Relaxed structures: CuPd(110) on TaN(110) (rock salt structure)

The metal film is strained to fit the substrate, and the learned potential PET-MAD placed it. DFT then relaxed the substrate's upper half and the film's two nearest planes, with the rest of the film rigid.

The substrate's slab alone (18 N and 18 Ta atoms), relaxed in r2SCAN+rVV10:
36
Lattice="3.1021 4.387 0 -6.2042 4.387 0 0 0 27.0254" pbc="T T F"
N -3.102 2.274 5.5
N 0 2.274 5.5
N -3.102 6.661 5.5
Ta 0 0.008 5.679
Ta -3.102 4.395 5.679
Ta 0 4.395 5.679
Ta -1.551 2.477 6.866
Ta 1.551 2.477 6.866
Ta -1.551 6.864 6.866
N -4.653 4.756 7.075
N -1.551 4.756 7.075
N 1.551 4.756 7.075
Ta 0 0 8.581
N -3.102 2.193 8.581
N 0 2.193 8.581
Ta -3.102 4.387 8.581
Ta 0 4.387 8.581
N -3.102 6.58 8.581
Ta -1.573 6.865 10.04
Ta -1.536 2.453 10.051
Ta 1.561 2.498 10.053
N -4.638 4.677 10.147
N -1.548 4.677 10.089
N 1.538 4.686 10.14
N -0.007 2.214 11.59
N -3.12 2.297 11.615
N -3.075 6.669 11.598
Ta -3.045 4.492 11.823
Ta -0.054 4.492 11.777
Ta 0.013 0.111 11.862
Ta -1.543 2.455 13.049
Ta 1.566 2.638 13.026
N -4.629 4.519 13.028
Ta -1.575 6.442 13.082
N 1.551 4.663 13.249
N -1.561 4.479 13.456

The substrate's slab alone (18 N and 18 Ta atoms), relaxed in r2SCAN+rVV10:
36
Lattice="3.1021 4.387 0 -6.2042 4.387 0 0 0 27.0254" pbc="T T F"
N -3.102 2.274 5.5
N 0 2.274 5.5
N -3.102 6.661 5.5
Ta 0 0.008 5.679
Ta -3.102 4.395 5.679
Ta 0 4.395 5.679
Ta -1.551 2.477 6.866
Ta 1.551 2.477 6.866
Ta -1.551 6.864 6.866
N -4.653 4.756 7.075
N -1.551 4.756 7.075
N 1.551 4.756 7.075
Ta 0 0 8.581
N -3.102 2.193 8.581
N 0 2.193 8.581
Ta -3.102 4.387 8.581
Ta 0 4.387 8.581
N -3.102 6.58 8.581
Ta -1.548 2.455 10.079
Ta 1.554 2.455 10.079
N -4.656 4.665 10.104
N -1.553 4.665 10.104
N 1.549 4.665 10.104
Ta -1.548 6.842 10.079
N 0 2.109 11.581
N -3.102 6.496 11.581
N 0 6.496 11.581
Ta -3.109 4.388 11.813
Ta -0.006 4.388 11.813
Ta 3.096 4.387 11.813
Ta -1.552 2.447 12.992
Ta 1.55 2.447 12.992
Ta -1.552 6.834 12.992
N -4.657 4.588 13.179
N -1.554 4.588 13.18
N 1.548 4.588 13.18

The strained film alone (12 Cu and 12 Pd atoms), relaxed in r2SCAN+rVV10:
24
Lattice="3.1021 4.387 0 -6.2042 4.387 0 0 0 27.0254" pbc="T T F"
Pd 0.138 0.314 15.515
Cu 1.69 2.508 15.502
Pd -0.896 3.238 15.515
Cu -3.481 3.97 15.502
Cu 0.655 5.432 15.502
Pd -1.93 6.163 15.515
Cu -0.381 1.776 17.494
Pd -2.966 2.507 17.494
Pd 1.17 3.969 17.494
Cu -1.415 4.7 17.494
Pd -4 5.432 17.494
Cu -2.449 7.625 17.494
Pd 0.14 0.316 19.501
Cu 1.691 2.509 19.501
Pd -0.894 3.24 19.501
Cu -3.48 3.972 19.501
Cu 0.657 5.434 19.501
Pd -1.928 6.165 19.501
Cu -0.377 1.778 21.598
Pd -2.963 2.509 21.598
Pd 1.174 3.972 21.598
Cu -1.411 4.703 21.598
Pd -3.997 5.434 21.598
Cu -2.445 7.627 21.598
